Relaxed structures from a DFT study of an adatom of Na on free-standing monolayer 1T-PtSe2

They can include metastable forms and reference structures, such as a clean host or a free molecule. Learned potentials proposed many of the starting structures, and made any amorphous part.

A slab (NaPt25Se50, charge +1), relaxed in r2SCAN+rVV10:
76
Lattice="18.4222 0 0 -9.2111 15.9541 0 0 0 19" pbc="T T F"
Se 5.514 1.054 7.145
Se 9.212 1.058 7.126
Se 12.91 1.054 7.144
Se 3.669 4.248 7.145
Se 14.754 4.248 7.145
Se 7.363 4.251 7.118
Se 11.061 4.251 7.118
Se -1.837 7.446 7.142
Se 1.838 7.447 7.142
Se 5.522 7.449 7.126
Se 12.902 7.449 7.126
Se 9.212 7.453 7.118
Se -3.68 10.641 7.143
Se 0.001 10.637 7.146
Se 3.682 10.641 7.143
Se 7.368 10.654 7.144
Se 11.056 10.654 7.145
Se -1.843 13.823 7.143
Se 1.845 13.823 7.143
Se 1.843 1.064 7.15
Se 16.58 1.064 7.151
Se 0.001 4.253 7.153
Se -5.527 13.827 7.153
Se 5.528 13.828 7.153
Se 9.212 13.826 7.152
Pt 9.212 3.192 8.442
Pt 7.37 6.382 8.442
Pt 11.053 6.382 8.442
Pt 0.001 0 8.471
Pt 3.695 0.007 8.481
Pt 7.372 0.001 8.459
Pt 11.052 0.001 8.459
Pt 14.729 0.007 8.48
Pt 1.853 3.196 8.481
Pt 5.532 3.194 8.455
Pt 12.892 3.193 8.455
Pt 16.57 3.196 8.481
Pt -3.685 6.384 8.46
Pt 0.001 6.384 8.473
Pt 3.687 6.384 8.458
Pt -5.525 9.571 8.459
Pt -1.841 9.573 8.468
Pt 1.843 9.573 8.468
Pt 5.527 9.571 8.459
Pt 9.212 9.568 8.454
Pt -3.682 12.763 8.473
Pt 0.001 12.763 8.468
Pt 3.683 12.763 8.474
Pt 7.37 12.752 8.481
Pt 11.053 12.752 8.482
Se 0 2.134 9.806
Se 3.698 2.135 9.801
Se 7.376 2.135 9.776
Se 11.048 2.135 9.776
Se 14.725 2.135 9.801
Se -1.848 5.326 9.798
Se 1.85 5.326 9.797
Se 5.536 5.32 9.775
Se 9.212 5.318 9.765
Se 12.887 5.32 9.776
Se -3.689 8.506 9.785
Se 0.001 8.51 9.795
Se 3.691 8.506 9.784
Se 7.373 8.501 9.775
Se 11.051 8.501 9.775
Se -5.522 11.69 9.798
Se -1.84 11.699 9.795
Se 1.842 11.7 9.795
Se 5.525 11.69 9.798
Se 9.212 11.684 9.801
Se -7.362 14.888 9.806
Se -3.674 14.894 9.797
Se 0.001 14.897 9.785
Se 3.676 14.893 9.798
Se 7.363 14.887 9.806
Na 18.418 -0.001 11.882

A slab (NaPt25Se50, charge +1), relaxed in r2SCAN+rVV10:
76
Lattice="18.4222 0 0 -9.2111 15.9541 0 0 0 19" pbc="T T F"
Se 1.843 1.063 7.13
Se 5.509 1.053 7.129
Se 9.212 1.062 7.107
Se 12.916 1.054 7.127
Se 16.584 1.063 7.129
Se 0.002 4.254 7.126
Se 3.68 4.255 7.119
Se 7.368 4.256 7.106
Se 11.057 4.256 7.107
Se 14.745 4.255 7.119
Se -1.84 7.447 7.124
Se 1.842 7.447 7.123
Se 5.525 7.45 7.117
Se 9.213 7.466 7.126
Se 12.9 7.451 7.118
Se -3.684 10.638 7.125
Se 0.001 10.635 7.123
Se 3.686 10.637 7.124
Se 7.37 10.639 7.125
Se 11.055 10.64 7.128
Se -5.526 13.827 7.129
Se -1.844 13.822 7.119
Se 1.846 13.823 7.118
Se 5.53 13.827 7.127
Se 9.213 13.828 7.114
Pt 0.002 0.005 8.449
Pt 7.372 0.002 8.438
Pt 11.053 0.002 8.437
Pt 5.53 3.192 8.437
Pt 9.213 3.191 8.43
Pt 12.895 3.192 8.437
Pt -3.683 6.382 8.445
Pt 0.001 6.383 8.449
Pt 3.686 6.382 8.443
Pt 7.37 6.38 8.435
Pt 11.055 6.38 8.436
Pt -5.524 9.57 8.45
Pt -1.84 9.573 8.449
Pt 1.843 9.573 8.447
Pt 5.527 9.57 8.448
Pt -7.363 12.762 8.448
Pt 0.002 12.764 8.444
Pt 3.683 12.765 8.449
Pt 7.367 12.761 8.446
Pt 3.697 0.007 8.463
Pt 14.728 0.007 8.46
Pt -1.843 3.194 8.451
Pt 1.846 3.194 8.451
Pt 9.212 9.56 8.458
Pt -3.68 12.764 8.451
Se 0.001 2.13 9.778
Se 3.694 2.137 9.778
Se 7.375 2.131 9.761
Se 11.05 2.13 9.76
Se 14.732 2.137 9.777
Se -1.843 5.32 9.773
Se 1.847 5.32 9.772
Se 5.534 5.316 9.759
Se 9.212 5.314 9.759
Se 12.891 5.315 9.76
Se -3.684 8.507 9.773
Se 0.002 8.51 9.773
Se 3.687 8.507 9.77
Se 7.366 8.499 9.774
Se 11.058 8.498 9.775
Se -5.523 11.698 9.777
Se -1.838 11.702 9.773
Se 1.842 11.702 9.771
Se 5.526 11.699 9.775
Se 9.213 11.707 9.778
Se -7.374 14.887 9.784
Se -3.671 14.893 9.778
Se 0.002 14.898 9.76
Se 3.674 14.893 9.776
Se 7.378 14.887 9.779
Na 9.193 13.812 11.894

A slab (NaPt25Se50, net moment 1 μB), relaxed in r2SCAN+rVV10:
76
Lattice="18.4222 0 0 -9.2111 15.9541 0 0 0 19" pbc="T T F"
Se 1.848 1.067 7.209
Se 5.527 1.057 7.18
Se 9.211 1.059 7.17
Se 12.895 1.057 7.181
Se 16.576 1.067 7.214
Se -0.001 4.255 7.21
Se 3.678 4.258 7.18
Se 7.382 4.263 7.157
Se 11.039 4.264 7.157
Se 14.744 4.259 7.181
Se -1.835 7.448 7.194
Se 1.835 7.448 7.194
Se 5.522 7.449 7.17
Se 9.211 7.431 7.157
Se 12.9 7.45 7.17
Se -3.679 10.643 7.193
Se 0 10.637 7.198
Se 3.679 10.643 7.194
Se 7.363 10.642 7.18
Se 11.061 10.641 7.182
Se -5.528 13.828 7.211
Se -1.844 13.822 7.193
Se 1.844 13.821 7.195
Se 5.527 13.83 7.212
Se 9.212 13.823 7.211
Pt 0.002 0 8.525
Pt 3.704 0.016 8.53
Pt 7.37 0.001 8.507
Pt 11.052 0.002 8.507
Pt 14.717 0.017 8.531
Pt 1.865 3.201 8.529
Pt 5.525 3.191 8.497
Pt 9.211 3.193 8.488
Pt 12.897 3.191 8.497
Pt 16.558 3.202 8.531
Pt -3.685 6.384 8.506
Pt 0 6.386 8.527
Pt 3.686 6.384 8.505
Pt 7.369 6.382 8.487
Pt 11.053 6.383 8.487
Pt -5.526 9.572 8.507
Pt -1.842 9.574 8.52
Pt 1.842 9.574 8.52
Pt 5.527 9.572 8.506
Pt 9.211 9.576 8.498
Pt 7.372 12.741 8.53
Pt 11.05 12.741 8.532
Pt -3.682 12.764 8.526
Pt 0 12.764 8.521
Pt 3.682 12.763 8.528
Se 7.374 2.135 9.817
Se 11.048 2.135 9.817
Se 1.852 5.33 9.848
Se 5.535 5.321 9.818
Se 9.211 5.319 9.807
Se 12.887 5.321 9.816
Se -3.69 8.507 9.835
Se 0 8.513 9.848
Se 3.691 8.507 9.834
Se 7.372 8.502 9.817
Se 11.05 8.503 9.817
Se -1.841 11.7 9.847
Se 1.84 11.699 9.849
Se 5.523 11.686 9.849
Se -3.669 14.894 9.85
Se 0 14.898 9.836
Se 0.002 2.136 9.855
Se 3.692 2.133 9.858
Se 14.73 2.133 9.86
Se -1.852 5.331 9.851
Se -5.52 11.687 9.85
Se 9.21 11.693 9.86
Se -7.361 14.888 9.86
Se 3.669 14.895 9.851
Se 7.362 14.885 9.856
Na 18.414 0.002 11.843

A slab (NaPt25Se50, net moment 1 μB), relaxed in r2SCAN+rVV10:
76
Lattice="18.4222 0 0 -9.2111 15.9541 0 0 0 19" pbc="T T F"
Se 5.547 1.076 7.134
Se 9.211 1.064 7.136
Se 12.872 1.078 7.129
Se 7.37 4.255 7.137
Se 11.054 4.255 7.136
Se 9.211 7.423 7.134
Se 1.835 1.058 7.19
Se 16.589 1.058 7.19
Se 0.001 4.254 7.177
Se 3.675 4.254 7.164
Se 14.749 4.254 7.163
Se -1.838 7.447 7.172
Se 1.84 7.447 7.172
Se 5.524 7.455 7.164
Se 12.9 7.455 7.164
Se -3.684 10.637 7.176
Se 0.001 10.633 7.171
Se 3.687 10.636 7.177
Se 7.371 10.646 7.189
Se 11.053 10.645 7.189
Se -5.535 13.824 7.189
Se -1.848 13.819 7.163
Se 1.85 13.819 7.162
Se 5.537 13.824 7.189
Se 9.213 13.827 7.188
Pt 0.001 0.002 8.518
Pt 3.71 0.014 8.499
Pt 7.368 0.002 8.472
Pt 11.056 0.002 8.47
Pt 14.714 0.015 8.497
Pt -1.844 3.193 8.502
Pt 1.845 3.193 8.503
Pt 5.528 3.19 8.472
Pt 9.212 3.191 8.461
Pt 12.896 3.189 8.471
Pt -3.684 6.381 8.488
Pt 0.001 6.382 8.499
Pt 3.686 6.382 8.489
Pt 7.371 6.382 8.472
Pt 11.052 6.383 8.472
Pt 9.213 9.545 8.499
Pt -5.525 9.57 8.502
Pt -1.841 9.573 8.498
Pt 1.843 9.573 8.498
Pt 5.528 9.57 8.502
Pt -7.366 12.762 8.517
Pt -3.681 12.765 8.502
Pt 0.001 12.765 8.487
Pt 3.683 12.765 8.501
Pt 7.368 12.763 8.517
Se 0.001 2.133 9.834
Se 3.7 2.138 9.819
Se 7.374 2.129 9.787
Se 11.051 2.129 9.787
Se 14.723 2.139 9.817
Se -1.846 5.321 9.82
Se 1.848 5.321 9.821
Se 5.535 5.314 9.802
Se 9.212 5.314 9.788
Se 12.889 5.314 9.801
Se -3.683 8.504 9.82
Se 0.001 8.509 9.824
Se 3.686 8.504 9.82
Se 7.368 8.491 9.818
Se 11.057 8.492 9.819
Se -5.52 11.697 9.834
Se -1.836 11.703 9.82
Se 1.838 11.703 9.819
Se 5.523 11.697 9.833
Se -3.667 14.897 9.819
Se 0.001 14.899 9.8
Se 3.668 14.898 9.816
Se 9.212 11.721 9.857
Se -7.386 14.88 9.857
Se 7.391 14.879 9.859
Na 9.219 13.823 11.871

A slab (NaPt25Se50, net moment 1 μB), relaxed in r2SCAN+rVV10:
76
Lattice="18.4222 0 0 -9.2111 15.9541 0 0 0 19" pbc="T T F"
Se 1.846 1.066 7.218
Se 5.526 1.056 7.184
Se 9.212 1.058 7.174
Se 12.898 1.056 7.185
Se 16.577 1.066 7.218
Se 0 4.253 7.215
Se 3.678 4.258 7.183
Se 7.384 4.263 7.159
Se 11.04 4.263 7.16
Se 14.746 4.258 7.184
Se -1.834 7.447 7.197
Se 1.835 7.447 7.197
Se 5.522 7.449 7.173
Se 9.212 7.43 7.16
Se 12.901 7.448 7.173
Se -3.679 10.642 7.197
Se 0 10.636 7.2
Se 3.68 10.642 7.197
Se 7.363 10.641 7.183
Se 11.06 10.641 7.183
Se -5.528 13.828 7.215
Se -1.844 13.82 7.197
Se 1.845 13.82 7.197
Se 5.529 13.829 7.215
Se 9.212 13.823 7.218
Pt 0.001 0 8.532
Pt 3.705 0.015 8.535
Pt 7.371 0.001 8.509
Pt 11.053 0.001 8.51
Pt 14.719 0.015 8.535
Pt 1.866 3.201 8.535
Pt 5.525 3.19 8.5
Pt 9.212 3.191 8.491
Pt 12.898 3.19 8.501
Pt 16.558 3.201 8.535
Pt -3.685 6.383 8.51
Pt 0.001 6.384 8.53
Pt 3.686 6.383 8.509
Pt 7.37 6.382 8.49
Pt 11.054 6.382 8.491
Pt -5.526 9.572 8.509
Pt -1.841 9.573 8.523
Pt 1.843 9.573 8.523
Pt 5.527 9.572 8.509
Pt 9.212 9.575 8.5
Pt 7.372 12.739 8.535
Pt 11.051 12.739 8.535
Pt -3.682 12.763 8.531
Pt 0.001 12.763 8.523
Pt 3.683 12.763 8.53
Se 7.374 2.134 9.82
Se 11.049 2.134 9.82
Se 5.536 5.319 9.819
Se 9.211 5.318 9.81
Se 12.888 5.319 9.82
Se -3.69 8.506 9.837
Se 3.691 8.506 9.837
Se 7.373 8.502 9.819
Se 11.051 8.502 9.82
Se 0.001 14.898 9.837
Se 0.001 2.138 9.863
Se 3.692 2.132 9.864
Se 14.732 2.132 9.865
Se -1.852 5.33 9.854
Se 1.853 5.33 9.854
Se 0.001 8.512 9.851
Se -5.521 11.685 9.854
Se -1.839 11.699 9.851
Se 1.841 11.699 9.851
Se 5.522 11.685 9.853
Se 9.212 11.692 9.864
Se -7.359 14.886 9.863
Se -3.668 14.894 9.854
Se 3.67 14.894 9.854
Se 7.361 14.886 9.863
Na 0 0.002 11.841

A slab (NaPt25Se50, charge +1), relaxed in HSE06:
76
Lattice="18.4601 0 0 -9.23 15.9869 0 0 0 19" pbc="T T F"
Se 9.23 1.058 7.145
Se 7.377 4.259 7.136
Se 11.083 4.259 7.136
Se 5.532 7.464 7.145
Se 9.23 7.468 7.136
Se 12.929 7.464 7.145
Se 1.849 1.068 7.164
Se 5.524 1.055 7.163
Se 12.936 1.055 7.163
Se 16.611 1.068 7.164
Se 0 4.262 7.172
Se 3.676 4.257 7.163
Se 14.784 4.257 7.163
Se -1.841 7.462 7.163
Se 1.841 7.462 7.163
Se -3.688 10.662 7.163
Se 0 10.658 7.167
Se 3.689 10.662 7.163
Se 7.381 10.676 7.163
Se 11.079 10.676 7.163
Se -5.539 13.856 7.171
Se -1.848 13.85 7.163
Se 1.848 13.85 7.163
Se 5.539 13.856 7.172
Se 9.23 13.852 7.164
Pt 9.23 3.198 8.438
Pt 7.385 6.394 8.438
Pt 11.075 6.394 8.438
Pt 0 0 8.458
Pt 3.701 0.007 8.477
Pt 7.386 0.001 8.457
Pt 11.074 0 8.457
Pt 14.759 0.007 8.478
Pt 1.856 3.202 8.478
Pt 5.542 3.2 8.451
Pt 12.918 3.2 8.451
Pt 16.604 3.202 8.478
Pt -3.693 6.396 8.456
Pt 0 6.397 8.472
Pt 3.693 6.396 8.457
Pt -5.537 9.59 8.456
Pt -1.846 9.592 8.467
Pt 1.846 9.592 8.467
Pt 5.538 9.59 8.457
Pt 9.23 9.588 8.451
Pt -3.69 12.789 8.471
Pt 0 12.789 8.467
Pt 3.691 12.789 8.472
Pt 7.386 12.779 8.478
Pt 11.075 12.779 8.477
Se 7.39 2.14 9.75
Se 11.07 2.14 9.75
Se 5.548 5.33 9.75
Se 9.23 5.329 9.738
Se 12.912 5.33 9.749
Se 7.388 8.517 9.749
Se 11.072 8.517 9.749
Se 0 2.133 9.777
Se 3.705 2.139 9.775
Se 14.755 2.14 9.775
Se -1.853 5.335 9.773
Se 1.853 5.335 9.773
Se -3.699 8.523 9.76
Se 0 8.527 9.772
Se 3.699 8.522 9.76
Se -5.537 11.715 9.773
Se -1.846 11.724 9.772
Se 1.846 11.723 9.772
Se 5.537 11.715 9.773
Se 9.23 11.709 9.775
Se -7.383 14.921 9.776
Se -3.683 14.925 9.773
Se 0 14.929 9.76
Se 3.683 14.925 9.773
Se 7.384 14.921 9.777
Na -9.224 15.984 11.864

A slab (NaPt25Se50, charge +1), relaxed in HSE06:
76
Lattice="18.4601 0 0 -9.23 15.9869 0 0 0 19" pbc="T T F"
Se 1.846 1.065 7.143
Se 5.517 1.053 7.141
Se 9.23 1.062 7.116
Se 12.944 1.053 7.141
Se 16.615 1.064 7.143
Se 0 4.262 7.14
Se 3.685 4.263 7.131
Se 7.381 4.265 7.116
Se 11.079 4.265 7.116
Se 14.775 4.263 7.131
Se -1.844 7.461 7.138
Se 1.844 7.461 7.138
Se 5.534 7.466 7.131
Se 9.23 7.485 7.141
Se 12.926 7.466 7.131
Se -3.692 10.658 7.14
Se 0 10.656 7.139
Se 3.693 10.658 7.14
Se 7.385 10.659 7.143
Se 11.076 10.659 7.142
Se -1.849 13.849 7.132
Se 1.849 13.849 7.132
Se -5.539 13.855 7.143
Se 5.54 13.855 7.143
Se 9.23 13.855 7.125
Pt 0 0.004 8.44
Pt 7.386 0.001 8.426
Pt 11.074 0.001 8.426
Pt -1.848 3.2 8.443
Pt 1.848 3.2 8.443
Pt 5.54 3.198 8.426
Pt 9.23 3.197 8.417
Pt 12.921 3.198 8.426
Pt -3.692 6.395 8.436
Pt 0 6.395 8.442
Pt 3.692 6.395 8.436
Pt 7.384 6.393 8.426
Pt 11.076 6.393 8.426
Pt -5.537 9.589 8.443
Pt -1.845 9.591 8.442
Pt 1.845 9.591 8.442
Pt 5.537 9.589 8.443
Pt -7.38 12.787 8.44
Pt -3.688 12.79 8.443
Pt 0 12.789 8.436
Pt 3.689 12.79 8.443
Pt 7.381 12.787 8.44
Pt 3.702 0.006 8.456
Pt 14.758 0.006 8.456
Pt 9.23 9.581 8.456
Se 0 2.133 9.747
Se 3.701 2.141 9.746
Se 7.39 2.135 9.726
Se 11.071 2.135 9.725
Se 14.759 2.141 9.746
Se -1.849 5.329 9.743
Se 1.849 5.33 9.743
Se 5.546 5.324 9.727
Se 9.23 5.322 9.725
Se 12.915 5.324 9.727
Se -3.693 8.523 9.743
Se 0 8.526 9.744
Se 3.693 8.523 9.743
Se 7.38 8.513 9.746
Se 11.08 8.513 9.746
Se -5.536 11.723 9.747
Se -1.844 11.726 9.743
Se 1.844 11.726 9.743
Se 5.537 11.723 9.747
Se -3.678 14.924 9.746
Se 0 14.929 9.727
Se 3.679 14.924 9.746
Se 9.23 11.737 9.75
Se -7.395 14.914 9.75
Se 7.395 14.914 9.75
Na 9.232 13.857 11.884

A slab (NaPt25Se50, net moment 1 μB), relaxed in HSE06:
76
Lattice="18.4601 0 0 -9.23 15.9869 0 0 0 19" pbc="T T F"
Se 5.561 1.08 7.147
Se 12.897 1.081 7.146
Se 9.23 7.435 7.148
Se 1.841 1.062 7.197
Se 9.23 1.068 7.152
Se 16.621 1.061 7.199
Se 0 4.263 7.189
Se 3.683 4.263 7.177
Se 7.385 4.263 7.153
Se 11.075 4.263 7.152
Se 14.777 4.262 7.177
Se -1.843 7.462 7.184
Se 1.843 7.462 7.185
Se 5.534 7.469 7.177
Se 12.926 7.468 7.176
Se -3.692 10.658 7.188
Se 0.001 10.654 7.184
Se 3.693 10.658 7.189
Se 7.384 10.665 7.198
Se 11.076 10.665 7.197
Se -1.851 13.848 7.176
Se 1.852 13.848 7.177
Se -5.543 13.853 7.197
Se 5.545 13.852 7.199
Se 9.23 13.855 7.19
Pt 0.001 0.001 8.501
Pt 3.716 0.013 8.487
Pt 7.383 0.002 8.465
Pt 11.077 0.002 8.465
Pt 14.746 0.013 8.489
Pt -1.848 3.199 8.491
Pt 1.849 3.199 8.491
Pt 5.539 3.196 8.465
Pt 9.23 3.197 8.456
Pt 12.921 3.196 8.465
Pt -3.692 6.394 8.48
Pt 0 6.395 8.489
Pt 3.693 6.394 8.48
Pt 7.386 6.395 8.465
Pt 11.074 6.395 8.465
Pt -5.537 9.589 8.491
Pt -1.845 9.592 8.489
Pt 1.846 9.592 8.489
Pt 5.538 9.589 8.492
Pt 9.231 9.566 8.488
Pt -7.382 12.789 8.5
Pt -3.689 12.791 8.491
Pt 0 12.79 8.48
Pt 3.69 12.791 8.492
Pt 7.383 12.788 8.501
Se 0 2.135 9.798
Se 3.707 2.142 9.786
Se 7.387 2.133 9.76
Se 11.073 2.133 9.76
Se 14.754 2.142 9.786
Se -1.85 5.331 9.789
Se 1.85 5.331 9.789
Se 5.544 5.326 9.772
Se 9.23 5.326 9.76
Se 12.916 5.326 9.772
Se -3.692 8.521 9.788
Se 0 8.526 9.792
Se 3.692 8.522 9.789
Se 7.383 8.509 9.786
Se 11.079 8.51 9.786
Se -5.534 11.722 9.797
Se -1.841 11.726 9.788
Se 1.842 11.726 9.789
Se 5.536 11.722 9.799
Se 9.231 11.751 9.818
Se -7.406 14.907 9.817
Se -3.676 14.927 9.786
Se 0 14.928 9.772
Se 3.676 14.928 9.786
Se 7.413 14.905 9.822
Na 9.245 13.853 11.854

A slab (NaPt25Se50, net moment 1 μB), relaxed in HSE06:
76
Lattice="18.4601 0 0 -9.23 15.9869 0 0 0 19" pbc="T T F"
Se 1.855 1.071 7.222
Se 5.539 1.058 7.197
Se 9.23 1.06 7.189
Se 12.921 1.058 7.197
Se 16.607 1.07 7.223
Se 0 4.263 7.227
Se 3.686 4.268 7.197
Se 7.4 4.272 7.176
Se 11.061 4.272 7.176
Se 14.774 4.268 7.197
Se 9.23 7.442 7.176
Se -1.838 7.463 7.212
Se 1.838 7.463 7.212
Se 5.534 7.463 7.189
Se 12.927 7.463 7.189
Se -3.686 10.664 7.213
Se 0 10.658 7.217
Se 3.687 10.664 7.213
Se 7.377 10.661 7.197
Se 11.084 10.661 7.197
Se -1.848 13.848 7.212
Se 1.848 13.847 7.213
Se 9.231 13.847 7.223
Se -5.538 13.856 7.227
Se 5.539 13.856 7.228
Pt 0.001 0 8.509
Pt 3.712 0.015 8.524
Pt 7.386 0 8.503
Pt 11.075 0 8.503
Pt 14.749 0.015 8.525
Pt 1.869 3.207 8.524
Pt 5.537 3.196 8.492
Pt 9.23 3.198 8.486
Pt 12.924 3.196 8.492
Pt 16.592 3.206 8.524
Pt -3.693 6.396 8.502
Pt 0 6.397 8.523
Pt 3.693 6.396 8.502
Pt 7.384 6.395 8.486
Pt 11.076 6.395 8.486
Pt -5.537 9.591 8.503
Pt -1.846 9.592 8.517
Pt 1.846 9.592 8.517
Pt 5.538 9.591 8.503
Pt 9.23 9.594 8.492
Pt -3.69 12.789 8.523
Pt 0 12.789 8.517
Pt 3.691 12.789 8.524
Pt 7.388 12.766 8.524
Pt 11.073 12.765 8.525
Se 0 2.134 9.824
Se 3.699 2.136 9.83
Se 7.388 2.138 9.791
Se 11.072 2.138 9.791
Se 14.762 2.136 9.83
Se -1.856 5.339 9.823
Se 1.856 5.339 9.823
Se 5.545 5.329 9.791
Se 9.23 5.329 9.783
Se 12.915 5.329 9.791
Se -3.698 8.523 9.809
Se 0 8.529 9.823
Se 3.698 8.523 9.809
Se 7.388 8.52 9.791
Se 11.073 8.52 9.791
Se -5.534 11.71 9.824
Se -1.844 11.723 9.823
Se 1.844 11.723 9.823
Se 5.535 11.71 9.824
Se 9.23 11.716 9.831
Se -7.381 14.921 9.824
Se -3.678 14.925 9.823
Se 0 14.928 9.809
Se 3.679 14.925 9.824
Se 7.383 14.92 9.824
Na 0.004 -0.001 11.824

A slab (NaPt25Se50, charge -1), relaxed in r2SCAN+rVV10:
76
Lattice="18.4222 0 0 -9.2111 15.9541 0 0 0 19" pbc="T T F"
Se 5.535 1.056 7.207
Se 9.209 1.057 7.2
Se 12.888 1.059 7.208
Se 3.681 4.266 7.205
Se 7.401 4.274 7.173
Se 11.019 4.275 7.171
Se 14.739 4.266 7.208
Se -1.832 7.449 7.238
Se 1.829 7.449 7.236
Se 9.211 7.409 7.172
Se 5.519 7.45 7.196
Se 12.902 7.452 7.199
Se -3.678 10.648 7.239
Se -0.002 10.638 7.243
Se 3.676 10.647 7.235
Se 7.357 10.634 7.204
Se 11.065 10.634 7.205
Se -1.848 13.818 7.239
Se 1.845 13.818 7.238
Se 1.847 1.068 7.278
Se 16.579 1.066 7.281
Se -0.001 4.251 7.267
Se -5.529 13.83 7.267
Se 5.53 13.831 7.266
Se 9.21 13.824 7.276
Pt 7.368 0.002 8.543
Pt 11.054 0.002 8.542
Pt 5.517 3.187 8.525
Pt 9.211 3.192 8.513
Pt 12.902 3.188 8.526
Pt -3.685 6.382 8.543
Pt 3.684 6.383 8.54
Pt 7.368 6.383 8.512
Pt 11.053 6.383 8.512
Pt -5.528 9.574 8.543
Pt 5.526 9.574 8.539
Pt 9.211 9.585 8.524
Pt 0.002 -0.001 8.59
Pt 3.713 0.024 8.58
Pt 14.707 0.024 8.58
Pt 1.876 3.207 8.58
Pt 16.545 3.207 8.58
Pt 0 6.385 8.575
Pt -1.843 9.574 8.565
Pt 1.841 9.574 8.563
Pt 7.373 12.728 8.578
Pt 11.047 12.728 8.578
Pt -3.684 12.764 8.577
Pt -0.001 12.765 8.565
Pt 3.682 12.763 8.574
Se 7.373 2.139 9.842
Se 11.048 2.138 9.842
Se 5.536 5.319 9.84
Se 9.21 5.32 9.828
Se 12.884 5.319 9.842
Se 7.374 8.502 9.839
Se 11.046 8.501 9.841
Se 0 2.142 9.914
Se 3.69 2.132 9.914
Se 14.732 2.131 9.915
Se -1.857 5.338 9.899
Se 1.857 5.338 9.897
Se -3.694 8.506 9.875
Se 0 8.515 9.894
Se 3.692 8.506 9.872
Se -5.521 11.678 9.898
Se -1.84 11.699 9.895
Se 1.838 11.699 9.893
Se 5.518 11.679 9.895
Se 9.211 11.695 9.912
Se -7.354 14.882 9.917
Se -3.661 14.897 9.9
Se -0.001 14.901 9.875
Se 3.662 14.895 9.897
Se 7.355 14.884 9.915
Na -9.204 15.951 11.829

A slab (NaPt25Se50, charge -1, net moment 2 μB), relaxed in r2SCAN+rVV10:
76
Lattice="18.4222 0 0 -9.2111 15.9541 0 0 0 19" pbc="T T F"
Se 1.838 1.06 7.248
Se 5.519 1.054 7.227
Se 9.212 1.057 7.214
Se 12.904 1.054 7.226
Se 16.589 1.06 7.247
Se 0 4.255 7.246
Se 3.722 4.266 7.194
Se 7.377 4.262 7.19
Se 11.047 4.263 7.187
Se 14.71 4.258 7.193
Se -1.84 7.444 7.22
Se 1.843 7.445 7.221
Se 5.525 7.439 7.202
Se 9.213 7.434 7.186
Se 12.899 7.442 7.201
Se -3.683 10.646 7.221
Se 0.002 10.64 7.223
Se 3.686 10.647 7.223
Se 7.369 10.61 7.186
Se 11.057 10.603 7.181
Se -5.531 13.83 7.247
Se -1.844 13.825 7.224
Se 1.848 13.824 7.225
Se 5.533 13.829 7.247
Se 9.21 13.847 7.234
Pt 7.371 0.001 8.546
Pt 11.054 0 8.546
Pt 5.536 3.194 8.538
Pt 9.214 3.187 8.528
Pt 12.888 3.192 8.536
Pt -3.679 6.371 8.536
Pt 3.683 6.375 8.538
Pt 7.369 6.378 8.522
Pt 11.055 6.378 8.521
Pt -5.53 9.578 8.531
Pt -1.843 9.573 8.543
Pt 1.846 9.574 8.544
Pt 5.533 9.579 8.533
Pt 9.213 9.568 8.519
Pt 0.003 0 8.568
Pt 3.697 0.014 8.569
Pt 14.728 0.016 8.568
Pt 1.857 3.207 8.557
Pt 16.566 3.21 8.557
Pt 0.002 6.39 8.553
Pt 7.372 12.73 8.552
Pt 11.053 12.734 8.55
Pt -3.683 12.764 8.557
Pt 0.001 12.763 8.55
Pt 3.686 12.764 8.559
Se 9.213 5.314 9.84
Se 7.373 8.505 9.845
Se 11.052 8.504 9.844
Se -0.007 2.109 9.929
Se 3.684 2.14 9.885
Se 7.368 2.129 9.867
Se 11.057 2.127 9.868
Se 14.742 2.139 9.886
Se -1.843 5.336 9.882
Se 1.849 5.335 9.879
Se 5.53 5.32 9.856
Se 12.895 5.32 9.852
Se -3.688 8.508 9.859
Se 0.001 8.518 9.871
Se 3.69 8.507 9.861
Se -5.515 11.684 9.881
Se -1.839 11.695 9.875
Se 1.841 11.696 9.877
Se 5.517 11.687 9.886
Se 9.214 11.677 9.862
Se -7.354 14.913 9.907
Se -3.671 14.893 9.886
Se 0.001 14.894 9.869
Se 3.675 14.894 9.886
Se 7.358 14.904 9.898
Na -0.001 0.031 11.819
